Relaxed crystal structures

CsBiS2 (P21/c), relaxed in HSEsol:
{"group": "P2_1/c", "cell": {"a": 7.867, "b": 9.45, "c": 7.306, "beta": 102.07}, "sites": [["Cs", "4e", 0.1272, 0.0687, 0.2851], ["Bi", "4e", 0.4164, 0.6656, 0.3562], ["S", "4e", 0.1947, 0.7472, 0.5384], ["S", "4e", 0.3257, 0.0892, 0.8052]]}

CsAu3S2 (P-3m1), relaxed in HSEsol:
{"group": "P-3m1", "cell": {"a": 6.236, "c": 5.254}, "sites": [["Cs", "1b", 0, 0, 0.5], ["Au", "3e", 0.5, 0, 0], ["S", "2d", "1/3", "2/3", 0.2752]]}

CsTaS3 (P63/mmc), relaxed in HSEsol:
{"group": "P6_3/mmc", "cell": {"a": 7.25, "c": 5.948}, "sites": [["Cs", "2d", "1/3", "2/3", 0.75], ["Ta", "2a", 0, 0, 0], ["S", "6h", 0.1538, 0.3076, 0.25]]}

CsAg3S2 (P-3m1), relaxed in HSEsol:
{"group": "P-3m1", "cell": {"a": 5.864, "c": 6.257}, "sites": [["Cs", "1b", 0, 0, 0.5], ["Ag", "3e", 0.5, 0, 0], ["S", "2d", "1/3", "2/3", 0.2628]]}

CsPt2S3 (R-3m), relaxed in HSEsol:
{"group": "R-3m", "cell": {"a": 7.038, "c": 21.086}, "sites": [["Cs", "6c", 0, 0, 0.194], ["Pt", "3a", 0, 0, 0], ["Pt", "9e", 0.5, 0, 0], ["S", "18h", 0.17, 0.83, 0.0547]]}

CsAu5S4 (P2/m), relaxed in HSEsol:
{"group": "P2/m", "cell": {"a": 9.229, "b": 6.407, "c": 4.95, "beta": 114.55}, "sites": [["Cs", "1f", 0, 0.5, 0.5], ["Au", "1a", 0, 0, 0], ["Au", "4o", 0.3315, 0.2453, 0.2381], ["S", "2m", 0.2256, 0, 0.4449], ["S", "2n", 0.3806, 0.5, 0.9631]]}

CsAu3S2 (R-3m), relaxed in r2SCAN:
{"group": "R-3m", "cell": {"a": 6.181, "c": 19.941}, "sites": [["Cs", "3b", 0, 0, 0.5], ["Au", "9e", 0.5, 0, 0], ["S", "6c", 0, 0, 0.2578]]}

CsAu3S2 (R-3m), relaxed in HSEsol:
{"group": "R-3m", "cell": {"a": 6.153, "c": 35.943}, "sites": [["Cs", "6c", 0, 0, 0.0755], ["Au", "9e", 0.5, 0, 0], ["Au", "9d", 0.5, 0, 0.5], ["S", "6c", 0, 0, 0.3745], ["S", "6c", 0, 0, 0.208]]}

CsAu3S2 (P63/mmc), relaxed in r2SCAN:
{"group": "P6_3/mmc", "cell": {"a": 6.111, "c": 12.97}, "sites": [["Cs", "2b", 0, 0, 0.25], ["Au", "6g", 0.5, 0, 0], ["S", "4f", "1/3", "2/3", 0.1175]]}

CsAu3S2 (P63/mmc), relaxed in HSEsol:
{"group": "P6_3/mmc", "cell": {"a": 6.008, "c": 12.962}, "sites": [["Cs", "2b", 0, 0, 0.25], ["Au", "6g", 0.5, 0, 0], ["S", "4f", "1/3", "2/3", 0.1187]]}

CsAu3S2 (P63/mmc), relaxed in HSEsol:
{"group": "P6_3/mmc", "cell": {"a": 6.084, "c": 13.561}, "sites": [["Cs", "2d", "1/3", "2/3", 0.75], ["Au", "6g", 0.5, 0, 0], ["S", "4f", "1/3", "2/3", 0.1116]]}

CsAg3S2 (P63/mmc), relaxed in HSEsol:
{"group": "P6_3/mmc", "cell": {"a": 5.778, "c": 14.37}, "sites": [["Cs", "2d", "1/3", "2/3", 0.75], ["Ag", "6g", 0.5, 0, 0], ["S", "4f", "1/3", "2/3", 0.1169]]}
